Relaxed structures: P42/mnm SnO2(100) on Pnma BaSi2O5(100)

5 cells of SnO2(100) on 2 of BaSi2O5(100), with [010] along [001]; the film is strained by −3.6% and −4.4% in the plane and +5.0% along its normal. The learned potential PET-MAD placed the film on the substrate, for up to three pairs of terminations. DFT then relaxed up to 6 Å on each side of the interface, with the rest of the substrate held and the rest of the film rigid, and the same atoms of each slab alone.

The interface (12 Ba, 140 O, 24 Si and 40 Sn atoms), relaxed in r2SCAN+rVV10:
216
Lattice="4.5807 0 0 0 15.316 0 0 0 53.76" pbc="T T F"
Ba 3.262 1.917 6.537
Ba 3.262 9.575 6.537
O 1.184 0.407 6.883
O 1.185 3.424 6.886
O 1.184 8.065 6.883
O 1.185 11.082 6.886
O 0.204 5.745 7.857
O 0.204 13.403 7.857
Si 0.653 4.213 8.14
Si 0.653 7.277 8.139
Si 0.653 11.871 8.14
Si 0.653 14.935 8.139
O 3.881 0.405 8.668
O 3.877 3.428 8.666
O 3.881 8.063 8.668
O 3.877 11.086 8.666
O 1.588 4.273 9.491
O 1.592 7.214 9.488
O 1.588 11.931 9.491
O 1.592 14.872 9.488
Si 2.921 0.359 9.991
Si 2.919 3.472 9.991
Si 2.921 8.017 9.991
Si 2.919 11.13 9.991
O 2.478 1.915 10.271
O 2.478 9.573 10.271
O 3.498 4.107 11.311
O 3.498 7.38 11.311
O 3.498 11.765 11.311
O 3.498 15.038 11.311
Ba 0.996 5.743 11.881
Ba 0.996 13.402 11.881
Ba 3.584 1.914 13.057
Ba 3.584 9.572 13.057
O 1.083 0.278 13.627
O 1.083 3.551 13.627
O 1.083 7.936 13.627
O 1.083 11.209 13.627
O 2.148 5.743 14.649
O 2.148 13.402 14.649
Si 1.669 4.201 14.943
Si 1.669 7.286 14.943
Si 1.669 11.859 14.943
Si 1.669 14.944 14.943
O 2.99 0.453 15.439
O 2.99 3.376 15.439
O 2.99 8.111 15.439
O 2.99 11.034 15.439
O 0.7 4.282 16.259
O 0.7 7.205 16.259
O 0.7 11.94 16.259
O 0.7 14.863 16.259
Si 3.959 0.372 16.755
Si 3.959 3.457 16.755
Si 3.959 8.03 16.755
Si 3.959 11.115 16.755
O 4.438 1.914 17.049
O 4.438 9.572 17.049
O 3.373 4.107 18.07
O 3.373 7.38 18.07
O 3.373 11.765 18.07
O 3.373 15.038 18.07
Ba 1.294 5.743 18.641
Ba 1.294 13.402 18.641
Ba 3.287 1.914 19.816
Ba 3.287 9.572 19.816
O 1.157 0.288 20.369
O 1.187 3.543 20.381
O 1.188 7.944 20.381
O 1.157 11.199 20.369
O 0.16 5.743 21.419
O 0.147 13.401 21.431
Si 0.622 4.192 21.704
Si 0.623 7.295 21.704
Si 0.596 11.842 21.696
Si 0.596 14.961 21.696
O 3.859 0.451 22.223
O 3.886 3.378 22.223
O 3.888 8.109 22.224
O 3.86 11.035 22.223
O 1.599 4.263 23.013
O 1.601 7.223 23.012
O 1.573 11.89 23.003
O 1.573 14.913 23.003
Si 2.901 0.401 23.557
Si 2.928 3.451 23.554
Si 2.929 8.036 23.554
Si 2.901 11.086 23.557
O 2.438 1.929 23.833
O 2.438 9.557 23.832
O 3.464 4.215 24.829
O 3.464 7.273 24.83
O 3.412 11.86 24.837
O 3.412 14.942 24.837
Ba 0.902 13.401 25.092
Ba 0.978 5.744 25.181
O 1.582 1.138 27.646
O 1.582 10.363 27.646
O 1.582 4.271 27.663
O 1.582 7.229 27.663
O 1.591 13.408 27.697
Sn 2.28 2.69 28.627
Sn 2.28 8.81 28.626
Sn 2.328 5.75 28.749
Sn 2.325 11.86 28.689
Sn 2.325 14.957 28.688
O 3.459 1.176 29.481
O 3.458 4.199 29.485
O 3.458 7.302 29.485
O 3.459 10.324 29.48
O 3.471 13.409 29.475
O 1.111 2.694 30.304
O 1.097 5.75 30.343
O 1.11 8.807 30.304
O 1.111 11.878 30.318
O 1.111 14.939 30.318
Sn 0.072 1.159 31.157
Sn 0.063 4.21 31.173
Sn 0.063 7.291 31.173
Sn 0.072 10.342 31.157
Sn 0.07 13.409 31.168
O 3.643 5.75 32.044
O 3.654 11.875 32.047
O 3.653 14.942 32.047
O 3.657 2.682 32.059
O 3.658 8.819 32.06
O 1.367 1.156 32.755
O 1.364 4.218 32.761
O 1.364 7.282 32.761
O 1.366 10.344 32.756
O 1.366 13.408 32.76
Sn 2.347 2.687 33.656
Sn 2.347 5.75 33.656
Sn 2.347 8.813 33.656
Sn 2.347 11.876 33.656
Sn 2.347 14.94 33.656
O 3.28 1.159 34.602
O 3.28 4.223 34.602
O 3.28 7.286 34.602
O 3.28 10.349 34.602
O 3.28 13.412 34.602
O 0.988 2.691 35.205
O 0.988 5.754 35.205
O 0.988 8.817 35.205
O 0.988 11.88 35.205
O 0.988 14.944 35.205
Sn 0.057 1.155 36.151
Sn 0.057 4.219 36.151
Sn 0.057 7.282 36.151
Sn 0.057 10.345 36.151
Sn 0.057 13.408 36.151
O 3.702 2.683 37.095
O 3.702 5.746 37.095
O 3.702 8.809 37.095
O 3.702 11.873 37.095
O 3.702 14.936 37.095
O 1.413 1.151 37.702
O 1.413 4.214 37.702
O 1.413 7.277 37.702
O 1.413 10.341 37.702
O 1.413 13.404 37.702
Sn 2.347 2.687 38.646
Sn 2.347 5.75 38.646
Sn 2.347 8.813 38.646
Sn 2.347 11.876 38.646
Sn 2.347 14.94 38.646
O 3.28 1.159 39.592
O 3.28 4.223 39.592
O 3.28 7.286 39.592
O 3.28 10.349 39.592
O 3.28 13.412 39.592
O 0.988 2.691 40.195
O 0.988 5.754 40.195
O 0.988 8.817 40.195
O 0.988 11.88 40.195
O 0.988 14.944 40.195
Sn 0.057 1.155 41.141
Sn 0.057 4.219 41.141
Sn 0.057 7.282 41.141
Sn 0.057 10.345 41.141
Sn 0.057 13.408 41.141
O 3.659 2.687 42.037
O 3.659 5.75 42.037
O 3.659 8.813 42.037
O 3.659 11.876 42.037
O 3.659 14.94 42.037
O 1.368 1.155 42.738
O 1.368 4.218 42.738
O 1.368 7.281 42.738
O 1.368 10.344 42.738
O 1.368 13.407 42.738
Sn 2.358 2.686 43.63
Sn 2.358 5.749 43.63
Sn 2.358 8.812 43.63
Sn 2.358 11.876 43.63
Sn 2.358 14.939 43.63
O 3.395 1.155 44.48
O 3.395 4.218 44.48
O 3.395 7.282 44.48
O 3.395 10.345 44.48
O 3.395 13.408 44.48
O 1.163 2.686 45.301
O 1.163 5.75 45.301
O 1.163 8.813 45.301
O 1.163 11.876 45.301
O 1.163 14.939 45.301
Sn 0.018 1.155 46.126
Sn 0.018 4.218 46.126
Sn 0.018 7.281 46.126
Sn 0.018 10.344 46.126
Sn 0.018 13.408 46.126
O 3.936 2.686 47.173
O 3.936 5.75 47.173
O 3.936 8.813 47.173
O 3.936 11.876 47.173
O 3.936 14.939 47.173

The strained slab of P42/mnm SnO2(100) alone (80 O and 40 Sn atoms), relaxed in r2SCAN+rVV10:
120
Lattice="4.5807 0 0 0 15.316 0 0 0 33.6" pbc="T T F"
O 1.618 1.157 7.03
O 1.618 4.22 7.03
O 1.618 7.283 7.03
O 1.618 10.346 7.03
O 1.618 13.409 7.03
Sn 2.284 2.689 8.076
Sn 2.284 5.752 8.076
Sn 2.284 8.815 8.075
Sn 2.284 11.878 8.076
Sn 2.284 14.941 8.076
O 3.436 1.157 8.899
O 3.436 4.22 8.899
O 3.435 7.283 8.899
O 3.435 10.346 8.899
O 3.436 13.409 8.899
O 1.085 2.688 9.717
O 1.085 5.752 9.717
O 1.086 8.815 9.717
O 1.085 11.878 9.717
O 1.085 14.941 9.717
Sn 0.046 1.157 10.568
Sn 0.046 4.22 10.568
Sn 0.047 7.284 10.568
Sn 0.047 10.346 10.568
Sn 0.047 13.41 10.568
O 3.641 2.689 11.465
O 3.641 5.752 11.465
O 3.64 8.815 11.464
O 3.64 11.878 11.465
O 3.641 14.941 11.465
O 1.348 1.157 12.16
O 1.348 4.22 12.16
O 1.348 7.283 12.16
O 1.348 10.347 12.16
O 1.348 13.41 12.16
Sn 2.327 2.688 13.057
Sn 2.327 5.752 13.057
Sn 2.327 8.815 13.057
Sn 2.327 11.878 13.057
Sn 2.327 14.941 13.057
O 3.26 1.161 14.004
O 3.26 4.224 14.004
O 3.26 7.287 14.004
O 3.26 10.351 14.004
O 3.26 13.414 14.004
O 0.968 2.693 14.607
O 0.968 5.756 14.607
O 0.968 8.819 14.607
O 0.968 11.882 14.607
O 0.968 14.945 14.607
Sn 0.036 1.157 15.553
Sn 0.036 4.22 15.553
Sn 0.036 7.284 15.553
Sn 0.036 10.347 15.553
Sn 0.036 13.41 15.553
O 3.682 2.685 16.496
O 3.682 5.748 16.496
O 3.682 8.811 16.496
O 3.682 11.874 16.496
O 3.682 14.937 16.496
O 1.393 1.153 17.103
O 1.393 4.216 17.103
O 1.393 7.279 17.103
O 1.393 10.342 17.103
O 1.393 13.405 17.103
Sn 2.327 2.688 18.048
Sn 2.327 5.752 18.048
Sn 2.327 8.815 18.048
Sn 2.327 11.878 18.048
Sn 2.327 14.941 18.048
O 3.26 1.161 18.994
O 3.26 4.224 18.994
O 3.26 7.287 18.994
O 3.26 10.351 18.994
O 3.26 13.414 18.994
O 0.968 2.693 19.597
O 0.968 5.756 19.597
O 0.968 8.819 19.597
O 0.968 11.882 19.597
O 0.968 14.945 19.597
Sn 0.036 1.157 20.543
Sn 0.036 4.22 20.543
Sn 0.036 7.284 20.543
Sn 0.036 10.347 20.543
Sn 0.036 13.41 20.543
O 3.638 2.688 21.439
O 3.638 5.752 21.439
O 3.638 8.815 21.439
O 3.638 11.878 21.439
O 3.638 14.941 21.439
O 1.348 1.156 22.14
O 1.348 4.22 22.14
O 1.348 7.283 22.14
O 1.348 10.346 22.14
O 1.348 13.409 22.14
Sn 2.338 2.688 23.032
Sn 2.338 5.751 23.032
Sn 2.338 8.814 23.032
Sn 2.338 11.877 23.032
Sn 2.338 14.941 23.032
O 3.375 1.157 23.882
O 3.375 4.22 23.882
O 3.375 7.283 23.882
O 3.375 10.346 23.882
O 3.375 13.41 23.882
O 1.143 2.688 24.702
O 1.143 5.751 24.702
O 1.143 8.814 24.702
O 1.143 11.878 24.702
O 1.143 14.941 24.702
Sn 4.578 1.157 25.527
Sn 4.578 4.22 25.527
Sn 4.578 7.283 25.527
Sn 4.578 10.346 25.527
Sn 4.578 13.409 25.527
O 3.916 2.688 26.575
O 3.916 5.751 26.575
O 3.916 8.814 26.575
O 3.916 11.878 26.575
O 3.916 14.941 26.575
